Relaxed point defects in BaInFI2 (P4/nmm)

Each is one defect in a periodic cell, named by the atoms that it adds and removes. Nearby atoms may have rearranged, and its site needn't be the most stable one. Unless it was free, the lattice is the bulk crystal's, which may come from another functional.

One interstitial H atom (Ba10F10HI20In10, charge +1), loosely relaxed in r2SCAN:
51
Lattice="-4.7357 -9.4715 0 -9.4715 4.7357 0 4.7357 0 -15.1772" pbc="T T T"
F -1.199 -8.294 -15.161
F -3.523 -5.964 -15.164
F 1.142 -5.964 -15.174
F -1.187 -3.629 -15.166
Ba -8.278 -3.62 -13.897
Ba -3.574 -3.569 -13.903
Ba 1.201 -3.575 -13.905
Ba 1.148 1.13 -13.877
Ba -3.554 1.153 -13.843
I -1.189 -5.96 -12.507
I -5.91 -1.261 -12.453
I -1.152 -1.218 -12.454
I -5.937 -5.914 -12.44
I -5.961 3.507 -12.443
I 1.114 -3.832 -9.855
I -8.518 -3.456 -9.869
I -3.451 -8.076 -9.849
I -3.264 -3.709 -9.846
I -3.538 1.163 -9.836
In -1.105 -5.859 -9.6
In -5.903 -5.92 -9.127
In -5.829 -1.248 -9.124
In -1.12 -1.104 -9.136
In -5.932 3.578 -9.126
H -1.185 -5.994 -7.885
In -3.526 -8.265 -5.984
In -3.545 -3.607 -5.984
In -8.315 -3.527 -5.983
In -8.335 1.164 -5.979
In -3.557 1.199 -6.001
I -5.92 -1.199 -5.365
I -1.207 -1.189 -5.367
I -5.93 -5.941 -5.273
I -5.936 3.54 -5.332
I -10.666 -1.218 -5.112
I -3.567 -8.352 -2.684
I -8.282 -3.591 -2.69
I -3.568 -3.559 -2.689
I -3.568 1.128 -2.705
I -8.281 1.163 -2.707
Ba -10.657 -5.963 -1.381
Ba -5.926 -5.966 -1.446
Ba -10.662 -1.216 -1.385
Ba -5.934 -1.217 -1.373
Ba -1.189 -1.222 -1.372
F -10.662 -3.594 -0.029
F -8.292 -1.209 -0.013
F -3.559 -1.218 -0.013
F -10.647 1.146 -0.008
F -5.933 1.155 -0.001
F -8.295 3.501 -0.001

One interstitial H atom (Ba10F10HI20In10, charge -1), relaxed in r2SCAN:
51
Lattice="-4.7357 -9.4715 0 -9.4715 4.7357 0 4.7357 0 -15.1772" pbc="T T T"
F -1.183 -3.548 -15.158
F 1.188 -1.179 -15.168
Ba -3.578 -3.547 -13.852
Ba -8.273 -3.56 -13.838
Ba 1.198 -3.559 -13.837
Ba -3.554 1.186 -13.806
Ba 1.181 1.187 -13.818
I -5.919 -5.927 -12.494
I -1.188 -5.916 -12.498
I -5.921 -1.178 -12.492
I -1.179 -1.181 -12.483
I -5.925 3.547 -12.486
I -8.313 -3.553 -10.032
I -3.521 -3.567 -10.032
I -3.505 -8.314 -9.9
I 1.147 -3.531 -9.895
I -3.551 1.177 -9.84
In -1.176 -5.925 -9.141
In -1.151 -1.065 -9.148
In -5.943 3.423 -9.146
In -5.945 -5.526 -8.863
In -5.881 -1.568 -8.88
H -5.914 -3.561 -7.584
In -3.925 -3.574 -6.311
In -7.899 -3.537 -6.312
In -3.439 -8.315 -6.03
In -8.41 1.212 -6.027
In -3.55 1.191 -6.03
I -10.654 -1.191 -5.34
I -1.176 -1.16 -5.286
I -5.934 3.534 -5.303
I -5.905 -1.151 -5.154
I -5.919 -5.946 -5.136
I -3.545 -8.295 -2.701
I -8.297 -3.556 -2.681
I -3.54 -3.549 -2.684
I -8.281 1.185 -2.704
I -3.553 1.187 -2.684
Ba -10.649 -1.177 -1.364
Ba -1.188 -1.189 -1.356
Ba -10.654 -5.928 -1.341
Ba -5.912 -5.909 -1.337
Ba -5.917 -1.195 -1.339
F -5.917 -8.291 -0.001
F -8.284 -5.93 0
F -3.547 -5.929 -0.007
F -10.667 -3.551 -0.018
F -8.282 -1.168 -0.003
F -10.643 1.189 -0.004
F -5.921 1.176 -0.002
F -8.297 3.545 -0.007

One interstitial H atom (Ba10F10HI20In10, charge -3), loosely relaxed in r2SCAN:
51
Lattice="-4.7357 -9.4715 0 -9.4715 4.7357 0 4.7357 0 -15.1772" pbc="T T T"
Ba -8.29 -3.559 -13.889
Ba -3.583 -3.584 -13.877
Ba 1.17 -3.602 -13.915
Ba -3.585 1.179 -13.855
Ba 1.186 1.193 -13.855
I -1.184 -5.968 -12.558
I -5.915 -5.942 -12.61
I -1.21 -1.198 -12.603
I -5.932 3.539 -12.595
I -5.939 -1.184 -12.547
I -8.268 -3.7 -10.174
I -3.506 -3.61 -10.204
I 1.154 -3.374 -10.216
I -3.437 1.275 -10.13
I -3.549 -8.454 -9.961
In -1.26 -1.136 -9.259
In -5.923 3.476 -9.225
In -5.788 -5.333 -8.752
In -9.314 -1.183 -8.506
In -6.073 -1.299 -8.05
H -5.929 -3.307 -7.666
In -3.741 -3.119 -6.897
In -3.785 0.605 -6.779
In -3.579 -8.041 -6.154
In -8.159 -3.582 -6.175
In -8.323 0.98 -6.168
I -6.141 3.575 -5.468
I -1.183 -1.075 -5.414
I -5.999 -5.863 -5.094
I -10.6 -1.227 -5.039
I -6.08 -1.26 -4.811
I -3.575 -8.328 -2.733
I -3.541 -3.53 -2.672
I -8.302 1.23 -2.709
I -3.621 1.165 -2.697
I -8.355 -3.628 -2.642
Ba -5.94 -5.948 -1.407
Ba -10.664 -1.191 -1.385
Ba -1.224 -1.178 -1.395
Ba -10.678 -5.956 -1.346
Ba -5.931 -1.2 -1.308
F -5.93 -8.309 -0.059
F -3.564 -5.962 -0.075
F -10.688 -3.562 -0.053
F -8.29 -5.951 -0.035
F -5.947 -3.579 -0.038
F -8.306 -1.188 -0.047
F -3.563 -1.184 -0.006
F -10.654 1.185 -0.045
F -5.952 1.16 -0.023
F -8.323 3.543 -0.048

One interstitial H atom (Ba10F10HI20In10, charge -2, atomic moments summing to 0.4 μB), loosely relaxed in r2SCAN:
51
Lattice="-4.7357 -9.4715 0 -9.4715 4.7357 0 4.7357 0 -15.1772" pbc="T T T"
Ba -3.644 -3.556 -13.898
Ba 1.099 -3.579 -13.893
Ba -8.368 -3.537 -13.906
Ba 1.099 1.211 -13.867
Ba -3.648 1.2 -13.849
I -5.992 -5.9 -12.625
I -1.28 -5.924 -12.631
I -6.003 -1.175 -12.585
I -1.282 -1.164 -12.587
I -6.037 3.576 -12.606
I -3.548 -3.642 -10.215
I -8.475 -3.549 -10.199
I 0.982 -3.414 -10.186
I -3.584 1.354 -10.147
I -3.677 -8.333 -9.941
In -6.105 3.591 -9.252
In -1.463 -0.942 -9.194
In -5.997 -5.315 -8.909
In -7.815 -1.076 -8.416
In -4.915 -1.62 -8.261
H -5.867 -3.413 -7.713
In -3.629 0.729 -6.437
In -8.046 -3.559 -6.238
In -3.477 -8.321 -6.147
In -3.653 -3.624 -6.069
In -8.408 1.06 -6.038
I -5.993 3.501 -5.435
I -1.211 -1.235 -5.266
I -5.938 -5.949 -5.232
I -10.683 -1.229 -5.229
I -6.022 -1.234 -4.996
I -3.611 -8.315 -2.738
I -8.391 -3.601 -2.71
I -3.615 -3.558 -2.668
I -8.359 1.205 -2.697
I -3.634 1.197 -2.734
Ba -10.734 -5.934 -1.391
Ba -6.013 -5.933 -1.396
Ba -10.722 -1.188 -1.403
Ba -5.994 -1.173 -1.357
Ba -1.276 -1.163 -1.4
F -6.003 -8.294 -0.082
F -8.38 -5.928 -0.077
F -3.624 -5.931 -0.1
F -10.743 -3.55 -0.088
F -6 -3.544 -0.072
F -8.367 -1.17 -0.062
F -10.731 1.199 -0.065
F -6.012 1.187 -0.051
F -8.387 3.55 -0.07
F -3.636 -1.178 -0.042

One interstitial H atom (Ba10F10HI20In10, atomic moments summing to 0.6 μB), relaxed in r2SCAN:
51
Lattice="-4.7357 -9.4715 0 -9.4715 4.7357 0 4.7357 0 -15.1772" pbc="T T T"
Ba -8.269 -3.559 -13.848
Ba 1.186 -3.568 -13.819
Ba -3.559 -3.548 -13.837
Ba -3.554 1.182 -13.817
Ba 1.178 1.194 -13.848
I -1.182 -5.933 -12.486
I -5.948 3.538 -12.459
I -5.939 -5.944 -12.449
I -5.905 -1.176 -12.447
I -1.153 -1.165 -12.448
I -8.348 -3.577 -10.065
I -3.463 -3.566 -10.063
I -3.62 -8.184 -9.759
I -8.227 1.08 -9.775
I -3.547 1.185 -9.703
In -1.165 -5.946 -9.16
In -1.142 -1.071 -9.154
In -5.966 3.42 -9.165
In -5.899 -5.333 -8.889
In -5.92 -1.755 -8.897
H -5.896 -3.553 -7.911
In -3.532 -8.318 -6.024
In -8.214 -3.54 -6.039
In -3.646 -3.532 -6.044
In -8.313 1.227 -6.028
In -3.551 1.187 -6.045
I -10.656 -1.168 -5.353
I -5.926 -5.96 -5.301
I -1.211 -1.202 -5.313
I -5.925 -1.131 -5.289
I -5.885 3.573 -5.318
I -3.543 -8.296 -2.713
I -8.269 -3.552 -2.735
I -3.559 -3.563 -2.736
I -8.289 1.191 -2.72
I -3.554 1.189 -2.695
Ba -10.642 -1.181 -1.355
Ba -1.197 -1.184 -1.36
Ba -10.656 -5.926 -1.345
Ba -5.914 -5.922 -1.345
Ba -5.914 -1.187 -1.348
F -5.912 -8.294 -0.005
F -8.287 -5.908 -0.013
F -3.537 -5.913 -0.018
F -5.915 -3.55 -0.006
F -10.642 -3.547 -0.027
F -8.279 -1.183 -0.009
F -3.554 -1.202 -0.003
F -10.663 1.182 -0.007
F -5.928 1.179 -0.002
F -8.303 3.539 -0.006
